Relaxed structures from a DFT study of La on Mo's site in free-standing monolayer 2H-MoS2

They can include metastable forms and reference structures, such as a clean host or a free molecule. Learned potentials proposed many of the starting structures, and made any amorphous part.

A slab (LaMo35S72, charge -1), relaxed in rev-vdW-DF2:
108
Lattice="19.0201 0 0 -9.5101 16.4719 0 0 0 19" pbc="T T F"
S 3.154 1.821 7.946
S 6.346 1.835 7.896
S 9.51 1.835 7.887
S 12.673 1.835 7.896
S 15.865 1.821 7.946
S 0 2.15 7.885
S 4.762 4.578 7.896
S 7.928 4.577 7.888
S 11.091 4.577 7.888
S 14.257 4.578 7.896
S -1.616 4.695 7.894
S 1.615 4.695 7.894
S 6.344 7.318 7.887
S 9.51 7.317 7.888
S 12.675 7.318 7.887
S -3.177 7.355 7.876
S 0 7.37 7.876
S 3.176 7.355 7.876
S -4.729 10.043 7.876
S 4.728 10.043 7.876
S -1.576 10.071 7.873
S 1.575 10.071 7.873
S 7.925 10.058 7.896
S 11.094 10.058 7.896
S -6.252 12.725 7.894
S 6.251 12.725 7.894
S -3.128 12.787 7.876
S 0 12.801 7.873
S 3.127 12.786 7.876
S 9.51 12.829 7.946
S -7.648 15.396 7.885
S 7.647 15.396 7.885
S -4.636 15.523 7.894
S -1.553 15.545 7.876
S 1.552 15.545 7.876
S 4.635 15.523 7.894
Mo 0 10.981 9.449
Mo 4.761 2.749 9.469
Mo 7.93 2.75 9.457
Mo 11.089 2.75 9.457
Mo 14.258 2.749 9.469
Mo -1.612 2.915 9.485
Mo 1.611 2.915 9.485
Mo 6.346 5.493 9.457
Mo 9.51 5.49 9.456
Mo 12.673 5.493 9.457
Mo -3.199 5.558 9.46
Mo 0 5.582 9.464
Mo 3.198 5.558 9.46
Mo -4.752 8.238 9.453
Mo 4.751 8.238 9.454
Mo 7.926 8.228 9.457
Mo 11.093 8.229 9.457
Mo -1.586 8.263 9.452
Mo 1.585 8.263 9.452
Mo -6.296 10.922 9.46
Mo 6.295 10.922 9.46
Mo -3.147 10.966 9.452
Mo 3.146 10.966 9.452
Mo 9.51 10.973 9.469
Mo -7.792 13.618 9.485
Mo 7.791 13.618 9.485
Mo -4.677 13.681 9.464
Mo -1.561 13.713 9.452
Mo 1.56 13.713 9.452
Mo 4.676 13.681 9.464
Mo -6.18 16.41 9.485
Mo 6.179 16.41 9.485
Mo -3.097 16.462 9.46
Mo 0 16.468 9.453
Mo 3.096 16.462 9.46
La 0 0 9.571
S 3.169 1.83 11.016
S 6.357 1.833 11.028
S 9.51 1.832 11.024
S 12.662 1.833 11.028
S 15.85 1.83 11.016
S 4.766 4.589 11.028
S 7.929 4.578 11.025
S 11.09 4.578 11.025
S 14.253 4.589 11.028
S -1.623 4.723 11.044
S 1.622 4.723 11.044
S 6.342 7.319 11.024
S 9.51 7.315 11.025
S 12.678 7.319 11.024
S -3.177 7.363 11.033
S 0 7.383 11.035
S 3.176 7.363 11.033
S -4.722 10.039 11.033
S 4.721 10.039 11.033
S 7.919 10.049 11.028
S 11.1 10.049 11.028
S -1.574 10.073 11.028
S 1.573 10.073 11.028
S -6.231 12.705 11.044
S 6.23 12.705 11.044
S -3.117 12.78 11.035
S 0 12.798 11.028
S 3.116 12.78 11.035
S 9.51 12.812 11.016
S -4.609 15.515 11.044
S -1.545 15.541 11.033
S 1.545 15.541 11.033
S 4.608 15.515 11.044
S 0 2.219 11.127
S -7.589 15.362 11.127
S 7.588 15.362 11.127

A slab (LaMo80S162, charge -1), relaxed in r2SCAN+rVV10:
243
Lattice="28.5506 0 0 -14.2753 24.7256 0 0 0 19" pbc="T T F"
S 12.691 1.835 7.83
S 15.859 1.836 7.83
S 11.103 4.581 7.836
S 14.275 4.582 7.828
S 17.447 4.581 7.836
S 9.519 7.325 7.836
S 12.69 7.326 7.828
S 15.861 7.326 7.828
S 19.032 7.325 7.836
S -4.766 10.092 7.83
S -1.589 10.104 7.833
S 1.589 10.104 7.833
S 4.766 10.092 7.83
S 7.935 10.073 7.83
S 11.106 10.072 7.828
S 14.275 10.073 7.828
S 17.445 10.072 7.828
S 20.615 10.073 7.83
S -6.345 12.821 7.821
S -3.173 12.831 7.816
S 0 12.835 7.815
S 3.172 12.831 7.816
S 6.344 12.821 7.821
S 9.519 12.817 7.83
S 12.691 12.819 7.836
S 15.859 12.819 7.836
S 19.031 12.817 7.83
S -7.918 15.552 7.83
S -4.75 15.563 7.816
S -1.583 15.57 7.809
S 1.583 15.57 7.809
S 4.749 15.563 7.816
S 7.918 15.552 7.83
S -6.319 18.297 7.833
S -3.16 18.308 7.815
S 0 18.312 7.809
S 3.16 18.308 7.815
S 6.319 18.297 7.833
S -4.73 21.05 7.833
S 4.73 21.05 7.833
S -1.577 21.057 7.816
S 1.577 21.057 7.816
S -3.152 23.807 7.83
S 0 23.809 7.821
S 3.152 23.807 7.83
S 6.344 1.833 7.899
S 9.521 1.834 7.851
S 19.03 1.834 7.851
S 22.206 1.833 7.899
S 4.759 4.577 7.899
S 7.93 4.579 7.86
S 20.62 4.579 7.86
S 23.791 4.578 7.899
S -1.613 4.693 7.922
S 1.612 4.693 7.922
S 6.349 7.328 7.851
S 22.201 7.328 7.851
S -3.187 7.377 7.859
S 0 7.389 7.866
S 3.187 7.377 7.859
S 11.103 15.563 7.851
S 14.275 15.568 7.86
S 17.447 15.563 7.851
S -9.48 18.277 7.859
S 9.48 18.277 7.859
S 12.69 18.315 7.899
S 15.86 18.315 7.899
S -11.017 20.983 7.922
S -7.876 21.031 7.866
S 7.876 21.031 7.866
S 11.017 20.983 7.922
S -9.405 23.775 7.922
S -6.293 23.797 7.859
S 6.293 23.797 7.859
S 9.405 23.775 7.922
S 3.142 1.814 7.999
S 25.408 1.814 7.999
S 0 2.104 7.996
S 14.275 21.096 7.999
S -12.453 23.673 7.996
S 12.453 23.673 7.996
Mo 12.702 -0.001 9.383
Mo 15.848 -0.001 9.383
Mo 7.951 2.753 9.424
Mo 11.114 2.751 9.394
Mo 14.275 2.75 9.384
Mo 17.436 2.751 9.394
Mo 20.6 2.753 9.424
Mo 6.36 5.509 9.424
Mo 9.526 5.5 9.399
Mo 12.692 5.497 9.386
Mo 15.858 5.498 9.386
Mo 19.024 5.5 9.399
Mo 22.191 5.509 9.424
Mo -3.209 5.589 9.448
Mo 3.209 5.589 9.448
Mo 11.107 8.243 9.386
Mo 14.275 8.242 9.383
Mo 17.443 8.243 9.386
Mo -4.777 8.284 9.404
Mo -1.596 8.306 9.413
Mo 1.595 8.306 9.413
Mo 4.776 8.284 9.404
Mo 7.939 8.25 9.394
Mo 20.611 8.25 9.394
Mo -6.351 11.001 9.383
Mo -3.178 11.018 9.384
Mo 0 11.024 9.385
Mo 3.178 11.018 9.384
Mo 6.35 11.001 9.383
Mo 9.519 10.987 9.384
Mo 12.69 10.985 9.386
Mo 15.86 10.985 9.386
Mo 19.031 10.987 9.384
Mo -7.923 13.725 9.383
Mo -4.754 13.739 9.375
Mo -1.585 13.749 9.371
Mo 1.585 13.749 9.371
Mo 4.754 13.739 9.375
Mo 7.923 13.725 9.383
Mo 11.1 13.724 9.394
Mo 14.275 13.725 9.399
Mo 17.45 13.724 9.394
Mo -9.49 16.447 9.404
Mo 9.489 16.447 9.404
Mo -6.323 16.464 9.384
Mo -3.161 16.479 9.371
Mo 0 16.484 9.367
Mo 3.161 16.479 9.371
Mo 6.323 16.464 9.384
Mo 12.684 16.463 9.424
Mo 15.866 16.463 9.424
Mo -11.04 19.152 9.448
Mo -7.88 19.19 9.413
Mo -4.728 19.213 9.385
Mo -1.576 19.224 9.371
Mo 1.576 19.224 9.371
Mo 4.728 19.213 9.385
Mo 7.88 19.19 9.413
Mo 11.04 19.152 9.448
Mo -6.284 21.954 9.413
Mo -3.145 21.969 9.384
Mo 0 21.973 9.375
Mo 3.145 21.969 9.384
Mo 6.284 21.954 9.413
Mo -7.831 24.71 9.448
Mo -4.713 24.72 9.404
Mo 4.713 24.72 9.404
Mo 7.83 24.71 9.448
Mo 4.772 2.755 9.477
Mo 23.778 2.755 9.477
Mo -1.617 2.936 9.533
Mo 1.616 2.937 9.533
Mo 0 5.615 9.464
Mo 14.275 19.214 9.477
Mo -12.541 21.857 9.533
Mo -9.412 21.918 9.464
Mo 9.412 21.918 9.464
Mo 12.541 21.857 9.533
Mo -10.924 24.657 9.533
Mo 10.924 24.657 9.533
La 0 0 9.78
S 12.7 1.831 10.943
S 15.85 1.831 10.943
S 11.116 4.583 10.948
S 14.275 4.581 10.941
S 17.434 4.583 10.948
S 9.527 7.335 10.948
S 12.693 7.328 10.941
S 15.858 7.328 10.941
S 19.023 7.335 10.948
S -4.769 10.114 10.949
S 4.769 10.114 10.949
S 7.936 10.083 10.943
S 11.105 10.072 10.941
S 14.275 10.069 10.941
S 17.445 10.072 10.941
S 20.615 10.083 10.943
S -6.338 12.825 10.938
S -3.169 12.843 10.935
S 3.169 12.843 10.935
S 6.337 12.825 10.938
S 9.511 12.811 10.943
S 12.686 12.807 10.948
S 15.864 12.807 10.948
S 19.04 12.811 10.943
S 0 12.85 10.935
S -7.901 15.538 10.949
S 7.9 15.538 10.949
S -4.738 15.559 10.935
S -1.579 15.572 10.928
S 1.579 15.572 10.928
S 4.738 15.559 10.935
S -3.147 18.3 10.935
S 0 18.307 10.928
S 3.146 18.3 10.935
S -1.569 21.049 10.935
S 1.568 21.049 10.935
S -3.132 23.798 10.949
S 0 23.802 10.938
S 3.131 23.798 10.949
S 3.193 1.844 11.039
S 6.394 1.836 11.001
S 9.55 1.832 10.961
S 19.001 1.832 10.961
S 22.157 1.836 11.001
S 25.357 1.844 11.039
S 4.787 4.619 11.001
S 7.955 4.593 10.97
S 20.595 4.593 10.97
S 23.763 4.619 11.001
S -1.636 4.782 11.038
S 1.636 4.782 11.038
S -3.199 7.423 10.982
S 0 7.445 10.992
S 3.199 7.423 10.982
S 6.361 7.354 10.961
S 22.189 7.354 10.961
S -1.591 10.135 10.953
S 1.591 10.135 10.953
S 11.087 15.539 10.961
S 14.275 15.54 10.97
S 17.464 15.539 10.961
S -9.447 18.244 10.982
S 9.446 18.244 10.982
S -6.294 18.28 10.953
S 6.293 18.28 10.953
S 12.669 18.27 11.001
S 15.882 18.27 11.001
S -10.952 20.918 11.038
S 10.952 20.918 11.038
S -7.828 21.003 10.992
S -4.703 21.036 10.953
S 4.702 21.036 10.953
S 7.828 21.003 10.992
S 14.275 21.038 11.039
S -9.316 23.751 11.038
S -6.248 23.785 10.982
S 6.247 23.785 10.982
S 9.316 23.751 11.038
S 0 2.299 11.191
S -12.284 23.576 11.191
S 12.284 23.576 11.191

A slab (LaMo35S72, charge -2, net moment 1 μB), relaxed in rev-vdW-DF2:
108
Lattice="19.0201 0 0 -9.5101 16.4719 0 0 0 19" pbc="T T F"
S -7.635 15.39 7.85
S 6.348 1.831 7.934
S 9.511 1.831 7.932
S 12.673 1.83 7.934
S 0 2.166 7.851
S 4.759 4.583 7.934
S 7.927 4.577 7.932
S 11.093 4.576 7.932
S 14.261 4.582 7.935
S -1.611 4.694 7.924
S 1.611 4.693 7.924
S 6.341 7.32 7.932
S 9.51 7.319 7.932
S 12.68 7.32 7.932
S -3.173 7.356 7.922
S 0 7.371 7.921
S 3.173 7.356 7.922
S -4.726 10.046 7.921
S 4.726 10.046 7.922
S -1.575 10.072 7.922
S 1.574 10.072 7.922
S 7.921 10.059 7.934
S 11.099 10.059 7.934
S -6.252 12.73 7.923
S 6.252 12.73 7.923
S -3.126 12.786 7.92
S 0 12.8 7.922
S 3.126 12.786 7.921
S 7.634 15.389 7.851
S -4.641 15.521 7.923
S -1.553 15.542 7.921
S 1.553 15.542 7.922
S 4.64 15.521 7.923
S 3.159 1.824 7.965
S 15.863 1.823 7.966
S 9.51 12.825 7.965
La 0.001 0 9.502
Mo 4.76 2.748 9.499
Mo 7.929 2.747 9.499
Mo 11.091 2.747 9.499
Mo 14.262 2.747 9.5
Mo -1.61 2.902 9.5
Mo 1.612 2.901 9.5
Mo 6.344 5.493 9.499
Mo 9.51 5.491 9.499
Mo 12.677 5.493 9.499
Mo -3.19 5.554 9.5
Mo 0 5.574 9.5
Mo 3.19 5.554 9.499
Mo -4.749 8.24 9.499
Mo 4.748 8.24 9.499
Mo 7.925 8.232 9.499
Mo 11.096 8.231 9.499
Mo -1.584 8.263 9.499
Mo 1.584 8.263 9.499
Mo -6.295 10.933 9.499
Mo 6.295 10.933 9.499
Mo -3.146 10.968 9.499
Mo 0 10.981 9.499
Mo 3.146 10.968 9.499
Mo 9.51 10.976 9.499
Mo -7.803 13.626 9.499
Mo 7.804 13.626 9.499
Mo -4.683 13.685 9.499
Mo -1.562 13.713 9.499
Mo 1.562 13.713 9.499
Mo 4.682 13.685 9.499
Mo -6.192 16.417 9.499
Mo 6.192 16.415 9.5
Mo -3.105 16.457 9.499
Mo 0 16.464 9.499
Mo 3.105 16.457 9.499
S 3.16 1.824 11.034
S 15.863 1.823 11.034
S 9.51 12.824 11.034
S 6.348 1.83 11.064
S 9.51 1.831 11.066
S 12.672 1.83 11.064
S 4.759 4.583 11.064
S 7.927 4.577 11.066
S 11.093 4.577 11.066
S 14.261 4.582 11.064
S -1.611 4.694 11.076
S 1.612 4.693 11.075
S 6.341 7.321 11.066
S 9.51 7.319 11.066
S 12.68 7.32 11.066
S -3.173 7.356 11.076
S 0 7.372 11.078
S 3.173 7.356 11.076
S -4.726 10.046 11.076
S 4.726 10.046 11.076
S -1.575 10.072 11.076
S 1.574 10.072 11.076
S 7.921 10.059 11.064
S 11.099 10.059 11.064
S -6.251 12.73 11.075
S 6.251 12.729 11.075
S -3.126 12.786 11.077
S 0 12.8 11.076
S 3.126 12.786 11.078
S -4.64 15.521 11.075
S -1.554 15.542 11.076
S 1.553 15.542 11.076
S 4.639 15.52 11.076
S 0 2.168 11.15
S -7.633 15.388 11.15
S 7.633 15.388 11.15

A slab (LaMo80S162, charge -2, net moment 1 μB), relaxed in r2SCAN+rVV10:
243
Lattice="28.5506 0 0 -14.2753 24.7256 0 0 0 19" pbc="T T F"
S 0 2.195 7.87
S -1.617 4.726 7.949
S 1.617 4.726 7.949
S -10.992 20.962 7.949
S 10.991 20.962 7.949
S -12.375 23.628 7.87
S 12.374 23.628 7.87
S -9.374 23.763 7.949
S 9.374 23.763 7.949
S 3.167 1.829 7.987
S 6.366 1.83 7.963
S 9.533 1.83 7.964
S 12.695 1.831 7.964
S 15.856 1.831 7.964
S 19.018 1.83 7.964
S 22.185 1.83 7.963
S 25.383 1.829 7.987
S 4.768 4.598 7.963
S 7.939 4.584 7.963
S 11.108 4.58 7.965
S 14.275 4.58 7.965
S 17.443 4.58 7.965
S 20.612 4.584 7.963
S 23.783 4.598 7.963
S 6.351 7.341 7.964
S 9.521 7.329 7.965
S 12.69 7.327 7.965
S 15.86 7.327 7.965
S 19.03 7.329 7.965
S 22.199 7.341 7.964
S -3.188 7.396 7.955
S 0 7.414 7.953
S 3.188 7.397 7.955
S -4.765 10.103 7.961
S -1.589 10.12 7.959
S 1.589 10.12 7.959
S 4.765 10.103 7.961
S 7.933 10.079 7.964
S 11.104 10.073 7.965
S 14.275 10.072 7.965
S 17.446 10.073 7.965
S 20.617 10.079 7.964
S -6.34 12.824 7.962
S -3.17 12.837 7.961
S 0 12.843 7.961
S 3.17 12.838 7.961
S 6.34 12.824 7.962
S 9.514 12.816 7.964
S 12.688 12.816 7.965
S 15.863 12.816 7.965
S 19.037 12.816 7.964
S -7.908 15.548 7.961
S 7.908 15.548 7.961
S -4.743 15.562 7.961
S -1.581 15.571 7.962
S 1.581 15.571 7.962
S 4.743 15.562 7.961
S 11.094 15.555 7.964
S 14.275 15.558 7.963
S 17.457 15.555 7.964
S -9.464 18.266 7.955
S -6.306 18.29 7.959
S -3.153 18.304 7.961
S 0 18.309 7.962
S 3.152 18.304 7.961
S 6.306 18.289 7.959
S 9.464 18.266 7.955
S 12.677 18.298 7.963
S 15.873 18.298 7.963
S -7.855 21.019 7.953
S -4.717 21.042 7.959
S 4.717 21.042 7.959
S 7.855 21.019 7.953
S -1.573 21.052 7.961
S 1.573 21.052 7.961
S 14.275 21.068 7.987
S -6.276 23.788 7.955
S -3.144 23.8 7.961
S 0 23.804 7.962
S 3.144 23.801 7.961
S 6.276 23.788 7.955
La 0 0 9.484
Mo 7.947 2.75 9.516
Mo 11.112 2.748 9.52
Mo 14.275 2.748 9.521
Mo 17.438 2.748 9.52
Mo 20.604 2.75 9.516
Mo 4.769 2.753 9.511
Mo 23.782 2.753 9.511
Mo -1.616 2.922 9.505
Mo 1.617 2.922 9.505
Mo 6.355 5.507 9.516
Mo 9.523 5.498 9.519
Mo 12.691 5.496 9.521
Mo 15.859 5.496 9.521
Mo 19.027 5.498 9.519
Mo 22.196 5.507 9.516
Mo -3.199 5.583 9.513
Mo 0 5.607 9.512
Mo 3.199 5.583 9.513
Mo 7.936 8.25 9.52
Mo 11.105 8.243 9.521
Mo 14.275 8.242 9.521
Mo 17.445 8.243 9.521
Mo 20.615 8.25 9.52
Mo -4.771 8.282 9.518
Mo -1.593 8.305 9.517
Mo 1.594 8.304 9.517
Mo 4.771 8.282 9.518
Mo -6.348 11.001 9.52
Mo -3.176 11.018 9.52
Mo 0 11.025 9.52
Mo 3.176 11.018 9.52
Mo 6.348 11.001 9.52
Mo 9.518 10.989 9.521
Mo 12.689 10.987 9.521
Mo 15.861 10.987 9.521
Mo 19.033 10.989 9.521
Mo -7.922 13.727 9.52
Mo -4.752 13.74 9.521
Mo -1.584 13.749 9.521
Mo 1.584 13.749 9.521
Mo 4.752 13.74 9.521
Mo 7.922 13.728 9.52
Mo 11.099 13.728 9.52
Mo 14.275 13.729 9.519
Mo 17.452 13.728 9.52
Mo -9.489 16.452 9.518
Mo -6.322 16.466 9.52
Mo -3.16 16.479 9.521
Mo 0 16.484 9.522
Mo 3.16 16.479 9.521
Mo 6.322 16.466 9.52
Mo 9.489 16.452 9.518
Mo 12.683 16.469 9.516
Mo 15.867 16.469 9.516
Mo -11.04 19.163 9.513
Mo -7.88 19.193 9.517
Mo -4.728 19.213 9.52
Mo -1.576 19.223 9.521
Mo 1.576 19.223 9.521
Mo 4.728 19.213 9.52
Mo 7.88 19.193 9.517
Mo 11.04 19.163 9.513
Mo 14.275 19.219 9.511
Mo -12.553 21.865 9.505
Mo -9.419 21.922 9.512
Mo 9.419 21.922 9.512
Mo 12.553 21.865 9.505
Mo -6.287 21.953 9.517
Mo -3.146 21.967 9.52
Mo 0 21.971 9.521
Mo 3.146 21.967 9.52
Mo 6.287 21.953 9.517
Mo -10.937 24.664 9.505
Mo -7.84 24.704 9.513
Mo -4.717 24.717 9.518
Mo -1.574 24.722 9.52
Mo 1.574 24.722 9.52
Mo 4.717 24.717 9.518
Mo 7.84 24.704 9.514
Mo 10.937 24.664 9.505
S 3.162 1.826 11.027
S 25.389 1.826 11.027
S 14.275 21.074 11.027
S 6.361 1.829 11.064
S 9.53 1.83 11.073
S 12.694 1.831 11.076
S 15.857 1.831 11.076
S 19.021 1.83 11.073
S 22.19 1.829 11.064
S 0 2.177 11.13
S 4.765 4.594 11.064
S 7.936 4.582 11.071
S 11.106 4.58 11.075
S 14.275 4.58 11.076
S 17.444 4.58 11.075
S 20.614 4.582 11.071
S 23.786 4.594 11.064
S -1.615 4.717 11.071
S 1.615 4.717 11.071
S 6.35 7.338 11.073
S 9.519 7.328 11.075
S 12.69 7.327 11.077
S 15.861 7.327 11.077
S 19.031 7.328 11.075
S 22.201 7.338 11.073
S -3.187 7.392 11.078
S 0 7.408 11.078
S 3.187 7.392 11.078
S -4.764 10.101 11.079
S -1.589 10.117 11.079
S 1.589 10.117 11.079
S 4.764 10.101 11.078
S 7.933 10.078 11.076
S 11.104 10.073 11.076
S 14.275 10.072 11.077
S 17.447 10.073 11.076
S 20.618 10.078 11.076
S -6.34 12.823 11.079
S -3.17 12.836 11.08
S 0 12.842 11.081
S 3.17 12.836 11.08
S 6.34 12.823 11.079
S 9.514 12.817 11.076
S 12.689 12.817 11.075
S 15.862 12.817 11.075
S 19.036 12.817 11.076
S -7.91 15.549 11.079
S 7.91 15.549 11.079
S -4.744 15.562 11.08
S -1.581 15.571 11.081
S 1.581 15.571 11.081
S 4.744 15.562 11.08
S 11.095 15.558 11.073
S 14.275 15.562 11.071
S 17.455 15.558 11.073
S -9.467 18.27 11.078
S -6.308 18.291 11.079
S -3.154 18.305 11.081
S 0 18.309 11.081
S 3.154 18.305 11.081
S 6.308 18.291 11.079
S 9.467 18.27 11.078
S 12.679 18.302 11.064
S 15.871 18.302 11.064
S -10.998 20.969 11.071
S -7.86 21.022 11.078
S -4.72 21.043 11.079
S 4.72 21.043 11.079
S 7.86 21.022 11.078
S 10.998 20.969 11.071
S -1.574 21.053 11.08
S 1.574 21.053 11.08
S -12.39 23.637 11.13
S 12.39 23.637 11.13
S -9.383 23.766 11.071
S -6.28 23.789 11.078
S -3.146 23.801 11.079
S 0 23.804 11.079
S 3.146 23.801 11.079
S 6.28 23.789 11.078
S 9.383 23.766 11.071
